Relaxed surfaces of Ti2CN (P4/nmm)

Miller indices refer to the conventional cell with roughly a = 3.0 Å, c = 8.6 Å. A slab's termination, or an adsorbate's site, needn't be the most stable one. Unless it was free, the lattice is the bulk crystal's, which may come from another functional.

A (110) slab (8 C, 8 N and 16 Ti atoms), relaxed in RPBE:
32
Lattice="4.3109 0 0 0 8.6605 0 0 0 21.1664" pbc="T T F"
C 0 3.219 7.263
C 2.155 5.441 7.263
N 2.155 1.06 7.383
Ti 2.155 3.241 7.416
Ti 0 5.42 7.416
N 0 7.601 7.383
Ti 0 1.106 7.508
Ti 2.155 7.554 7.508
N 0 1.068 9.484
C 2.155 3.238 9.478
Ti 0 3.282 9.521
C 0 5.422 9.478
Ti 2.155 5.378 9.521
N 2.155 7.592 9.484
Ti 2.155 1.156 9.551
Ti 0 7.505 9.551
Ti 0 1.156 11.616
Ti 2.155 3.282 11.645
Ti 0 5.378 11.645
Ti 2.155 7.505 11.616
N 2.155 1.068 11.683
C 0 3.238 11.689
C 2.155 5.422 11.689
N 0 7.592 11.683
Ti 2.155 1.106 13.659
Ti 0 7.554 13.659
N 0 1.06 13.784
Ti 0 3.241 13.75
Ti 2.155 5.42 13.75
N 2.155 7.601 13.784
C 2.155 3.219 13.904
C 0 5.441 13.904

A (110) slab with H added as an adsorbate (16 C, 1 H, 16 N and 32 Ti atoms), relaxed in RPBE with the first 32 atoms held:
65
Lattice="8.6218 0 0 0 8.6605 0 0 0 21.1664" pbc="T T F"
C 0 3.219 6.013
C 4.311 3.219 6.013
C 2.155 5.441 6.013
C 6.466 5.441 6.013
N 2.155 1.06 6.133
N 6.466 1.06 6.133
N 0 7.601 6.133
N 4.311 7.601 6.133
Ti 2.155 3.241 6.166
Ti 6.466 3.241 6.166
Ti 0 5.42 6.166
Ti 4.311 5.42 6.166
Ti 0 1.106 6.258
Ti 4.311 1.106 6.258
Ti 2.155 7.554 6.258
Ti 6.466 7.554 6.258
N 0 1.068 8.234
N 4.311 1.068 8.234
C 2.155 3.238 8.228
C 6.466 3.238 8.228
C 0 5.422 8.228
C 4.311 5.422 8.228
N 2.155 7.592 8.234
N 6.466 7.592 8.234
Ti 2.155 1.156 8.301
Ti 6.466 1.156 8.301
Ti 0 3.282 8.271
Ti 4.311 3.282 8.271
Ti 2.155 5.378 8.271
Ti 6.466 5.378 8.271
Ti 0 7.505 8.301
Ti 4.311 7.505 8.301
Ti 8.62 1.139 10.349
N 2.159 1.066 10.428
N 6.461 1.067 10.427
Ti 4.31 1.153 10.355
C 0 3.232 10.444
C 4.311 3.237 10.436
Ti 2.162 3.278 10.396
Ti 6.459 3.28 10.396
Ti 0.002 5.37 10.413
C 2.152 5.422 10.448
Ti 4.313 5.378 10.387
C 6.472 5.422 10.449
Ti 2.162 7.515 10.365
Ti 6.458 7.513 10.367
N 4.31 7.595 10.429
N 8.621 7.599 10.437
Ti 2.186 1.101 12.402
Ti 6.432 1.104 12.402
Ti 4.309 7.562 12.403
Ti 8.618 7.64 12.394
N 4.309 1.061 12.535
N 8.619 1.061 12.537
Ti 4.31 3.238 12.496
Ti 8.62 3.177 12.484
Ti 2.201 5.416 12.488
Ti 6.422 5.415 12.493
N 2.16 7.617 12.538
N 6.456 7.617 12.534
C 2.159 3.211 12.657
C 6.458 3.212 12.658
C 4.307 5.441 12.666
C 8.614 5.461 12.747
H 0.163 5.218 13.833
